Relaxed surfaces of HfO2 (I41/amd)

Miller indices refer to the conventional cell with roughly a = 4.0 Å, c = 10.3 Å. A slab's termination, or an adsorbate's site, needn't be the most stable one. Unless it was free, the lattice is the bulk crystal's, which may come from another functional.

A (101) slab (8 Hf and 16 O atoms), relaxed in r2SCAN:
24
Lattice="3.9928 0 0 -1.9964 5.6376 0 0 0 28.6452" pbc="T T F"
O 0.998 1.27 7.573
O -0.998 3.623 8.246
Hf 0.998 3.033 8.404
O 0.998 5.117 9.023
Hf -0.998 5.619 9.087
O 0.998 1.994 10.04
O -0.998 5.328 11.205
Hf 0.998 1.612 12.075
O 2.995 2.083 12.231
O 0.998 3.646 12.714
Hf -0.998 4.113 12.87
O 0.998 0.414 13.72
O -0.998 3.792 14.925
Hf 0.998 0.093 15.776
O 2.995 0.56 15.932
O 0.998 2.122 16.415
Hf 2.995 2.593 16.571
O -0.998 4.515 17.44
O 2.995 2.212 18.606
Hf -0.998 4.224 19.559
O 0.998 4.726 19.622
Hf 2.995 1.172 20.242
O 0.998 0.583 20.4
O -0.998 2.935 21.072

A (100) slab (12 Hf and 24 O atoms), relaxed in r2SCAN:
36
Lattice="3.9928 0 0 0 10.5445 0 0 0 24.9821" pbc="T T F"
O 0.998 0.861 7.318
O 2.995 9.683 7.318
O 2.995 3.281 7.512
O 0.998 7.263 7.512
Hf 2.995 1.352 7.636
Hf 0.998 9.193 7.636
Hf 2.995 3.95 9.387
O 0.998 4.471 9.436
O 2.995 6.073 9.436
Hf 0.998 6.594 9.387
O 2.995 1.673 9.545
O 0.998 8.871 9.545
O 2.995 3.409 11.429
O 0.998 7.135 11.429
O 0.998 0.819 11.589
Hf 2.995 1.307 11.587
Hf 0.998 9.237 11.587
O 2.995 9.726 11.589
Hf 2.995 3.965 13.396
O 0.998 4.453 13.393
O 2.995 6.091 13.393
Hf 0.998 6.58 13.396
O 2.995 1.863 13.553
O 0.998 8.682 13.553
O 2.995 3.599 15.437
O 0.998 6.946 15.437
O 0.998 0.801 15.546
O 2.995 9.744 15.546
Hf 2.995 1.322 15.595
Hf 0.998 9.222 15.595
Hf 2.995 3.921 17.346
Hf 0.998 6.624 17.346
O 2.995 1.991 17.47
O 0.998 8.554 17.47
O 0.998 4.411 17.664
O 2.995 6.133 17.664

A (213) slab (14 Hf and 28 O atoms), relaxed in r2SCAN:
42
Lattice="5.9807 0 0 1.3329 8.8282 0 0 0 26.8805" pbc="T T F"
O 0.799 0.003 7.606
O 3.762 1.087 7.959
Hf 3.801 8.533 8.583
Hf 5.459 0.758 8.885
O 0.795 5.19 9.208
O 3.739 6.53 9.288
O 5.832 8.056 9.562
O 1.498 0.553 10.024
Hf 2.486 5.136 10.18
Hf 5.585 6.24 10.403
O 5.369 1.966 10.601
O 2.347 3.244 10.992
O 4.413 4.744 11.091
O 1.51 6.164 11.5
Hf 1.202 1.669 11.69
Hf 4.211 2.949 12.013
O 5.297 7.255 12.265
O 3.091 1.319 12.58
O 2.246 8.745 12.746
O 6.059 2.759 13.017
Hf 1.134 7.115 13.318
Hf 4.163 8.339 13.563
O 3.886 3.866 13.863
O 3.051 6.708 14.134
O 0.873 5.306 14.3
O 5.981 8.198 14.616
Hf 5.734 3.676 14.867
Hf 2.762 4.956 15.191
O 2.454 0.461 15.381
O 5.532 1.881 15.789
O 1.617 3.381 15.888
O 4.576 4.659 16.279
Hf 4.36 0.385 16.477
Hf 1.478 1.489 16.701
O 2.466 6.073 16.857
O 5.446 7.398 17.318
O 0.225 0.095 17.592
O 3.169 1.435 17.672
Hf 4.486 5.868 17.996
Hf 1.496 6.92 18.297
O 6.182 5.538 18.921
O 3.165 6.622 19.275

A (102) slab (14 Hf and 28 O atoms), relaxed in r2SCAN:
42
Lattice="3.9928 0 0 0 13.2272 0 0 0 27.1225" pbc="T T F"
O 2.995 5.89 7.611
O 0.998 3.791 8.506
Hf 2.995 4.262 8.763
Hf 2.995 7.337 8.885
O 0.998 7.946 8.907
O 0.998 11.246 9.192
O 2.995 9.133 10.11
O 2.995 5.855 10.165
Hf 0.998 9.596 10.294
O 2.995 0.078 10.495
Hf 0.998 12.698 10.488
O 2.995 3.338 10.696
O 0.998 1.27 11.696
O 0.998 11.252 11.777
Hf 2.995 1.713 11.923
Hf 2.995 4.929 12.047
O 0.998 8.716 12.241
O 0.998 5.353 12.291
O 2.995 6.696 13.234
O 2.995 3.34 13.304
Hf 0.998 7.105 13.492
Hf 0.998 10.294 13.63
O 2.995 0.831 13.819
O 2.995 10.703 13.889
O 0.998 12.046 14.831
O 0.998 8.683 14.882
Hf 2.995 12.47 15.076
Hf 2.995 2.459 15.2
O 0.998 6.147 15.346
O 0.998 2.902 15.427
O 2.995 0.834 16.426
O 2.995 4.094 16.628
Hf 0.998 4.701 16.634
Hf 0.998 7.803 16.829
O 2.995 8.266 17.012
O 2.995 11.544 16.957
O 0.998 6.153 17.931
O 0.998 9.453 18.215
Hf 2.995 10.062 18.237
Hf 2.995 13.137 18.36
O 0.998 0.381 18.617
O 2.995 11.509 19.512
